Relaxed crystal structures

ZrS2I2 (C2/m), relaxed in rev-vdW-DF2:
{"group": "C2/m", "cell": {"a": 7.246, "b": 12.324, "c": 7.425, "beta": 110.38}, "sites": [["Zr", "4g", 0, 0.1361, 0], ["S", "4i", 0.1232, 0, 0.2889], ["S", "4i", 0.2915, 0, 0.1113], ["I", "8j", 0.241, 0.1982, 0.7529]]}

BiSI (Pnma), relaxed in rev-vdW-DF2:
{"group": "Pnma", "cell": {"a": 8.538, "b": 4.175, "c": 10.371}, "sites": [["Bi", "4c", 0.1339, 0.25, 0.1228], ["S", "4c", 0.8388, 0.25, 0.0501], ["I", "4c", 0.5102, 0.25, 0.8296]]}

Ag3SI (R3), relaxed in rev-vdW-DF2:
{"group": "R3", "cell": {"a": 6.895, "c": 8.44}, "sites": [["Ag", "9b", 0.2054, 0.2739, 0.3], ["S", "3a", 0, 0, 0.532], ["I", "3a", 0, 0, -0.0227]]}

Au3SI (R3m), relaxed in rev-vdW-DF2:
{"group": "R3m", "cell": {"a": 7.461, "c": 8.681}, "sites": [["Au", "9b", 0.1551, -0.1551, 0], ["S", "3a", 0, 0, 0.8714], ["I", "3a", 0, 0, 0.475]]}

Pt5S4I2 (Immm), relaxed in rev-vdW-DF2:
{"group": "Immm", "cell": {"a": 3.573, "b": 3.599, "c": 37.977}, "sites": [["Pt", "2b", 0, 0.5, 0.5], ["Pt", "4j", 0.5, 0, 0.5794], ["Pt", "4j", 0.5, 0, 0.1576], ["S", "4i", 0, 0, 0.0397], ["S", "4i", 0, 0, 0.1188], ["I", "4i", 0, 0, 0.2085]]}

Pt2SI2 (I41/amd), relaxed in rev-vdW-DF2:
{"group": "I4_1/amd", "origin": 2, "cell": {"a": 7.326, "c": 11.32}, "sites": [["Pt", "8c", 0, 0, 0], ["S", "4a", 0, 0.75, 0.125], ["I", "8e", 0, 0.25, 0.1663]]}

Tl3SI (P4/nmm), relaxed in rev-vdW-DF2:
{"group": "P4/nmm", "origin": 2, "cell": {"a": 6.281, "c": 9.138}, "sites": [["Tl", "2c", 0.25, 0.25, 0.0661], ["Tl", "4f", 0.75, 0.25, 0.3083], ["S", "2a", 0.75, 0.25, 0], ["I", "2c", 0.25, 0.25, 0.5029]]}

Tl3SI (C2/m), relaxed in rev-vdW-DF2:
{"group": "C2/m", "cell": {"a": 12.762, "b": 4.327, "c": 12.815, "beta": 106.3}, "sites": [["Tl", "4i", 0.6111, 0, 0.9217], ["Tl", "4i", 0.125, 0, 0.6152], ["Tl", "4i", 0.8847, 0, 0.8348], ["S", "4i", 0.2257, 0, 0.8513], ["I", "4i", 0.4117, 0, 0.6284]]}

Tl4SI2 (C2/m), relaxed in rev-vdW-DF2:
{"group": "C2/m", "cell": {"a": 12.643, "b": 4.472, "c": 9.271, "beta": 106.49}, "sites": [["Tl", "4i", 0.0517, 0, 0.3377], ["Tl", "4i", 0.6611, 0, 0.0428], ["S", "2a", 0, 0, 0], ["I", "4i", 0.3372, 0, 0.3378]]}

Ag3SI (Pmc21), relaxed in rev-vdW-DF2:
{"group": "Pmc2_1", "cell": {"a": 4.667, "b": 4.82, "c": 10.2}, "sites": [["Ag", "2a", 0, 0.0456, 0], ["Ag", "2a", 0, 0.4478, 0.3271], ["Ag", "2b", 0.5, 0.0816, 0.3182], ["S", "2a", 0, 0.0572, 0.7428], ["I", "2b", 0.5, 0.4767, 0.0362]]}

Pb5S4I2 (R-3m), relaxed in rev-vdW-DF2:
{"group": "R-3m", "cell": {"a": 4.285, "c": 62.883}, "sites": [["Pb", "3a", 0, 0, 0], ["Pb", "6c", 0, 0, 0.7205], ["Pb", "6c", 0, 0, 0.4408], ["S", "6c", 0, 0, 0.3603], ["S", "6c", 0, 0, 0.0808], ["I", "6c", 0, 0, 0.8069]]}

Pb4S3I2 (R-3m), relaxed in vdW-DF-cx:
{"group": "R-3m", "cell": {"a": 4.268, "c": 52.347}, "sites": [["Pb", "6c", 0, 0, 0.6986], ["Pb", "6c", 0, 0, 0.0957], ["S", "3a", 0, 0, 0], ["S", "6c", 0, 0, 0.3973], ["I", "6c", 0, 0, 0.8014]]}

Pb3S2I2 (R-3m), relaxed in rev-vdW-DF2:
{"group": "R-3m", "cell": {"a": 4.328, "c": 42.141}, "sites": [["Pb", "3a", 0, 0, 0], ["Pb", "6c", 0, 0, 0.4124], ["S", "6c", 0, 0, 0.7064], ["I", "6c", 0, 0, 0.1275]]}

Pb3S2I2 (C2/m), relaxed in rev-vdW-DF2:
{"group": "C2/m", "cell": {"a": 13.991, "b": 4.224, "c": 9.667, "beta": 127.52}, "sites": [["Pb", "2a", 0, 0, 0], ["Pb", "4i", 0.3551, 0, 0.2392], ["S", "4i", 0.6744, 0, 0.0713], ["I", "4i", 0.0904, 0, 0.3954]]}

Pb3S2I2 (C2/m), relaxed in rev-vdW-DF2:
{"group": "C2/m", "cell": {"a": 14.037, "b": 4.254, "c": 8.181, "beta": 98.57}, "sites": [["Pb", "2a", 0, 0, 0], ["Pb", "4i", 0.761, 0, 0.2197], ["S", "4i", 0.3657, 0, 0.0785], ["I", "4i", 0.1133, 0, 0.3738]]}
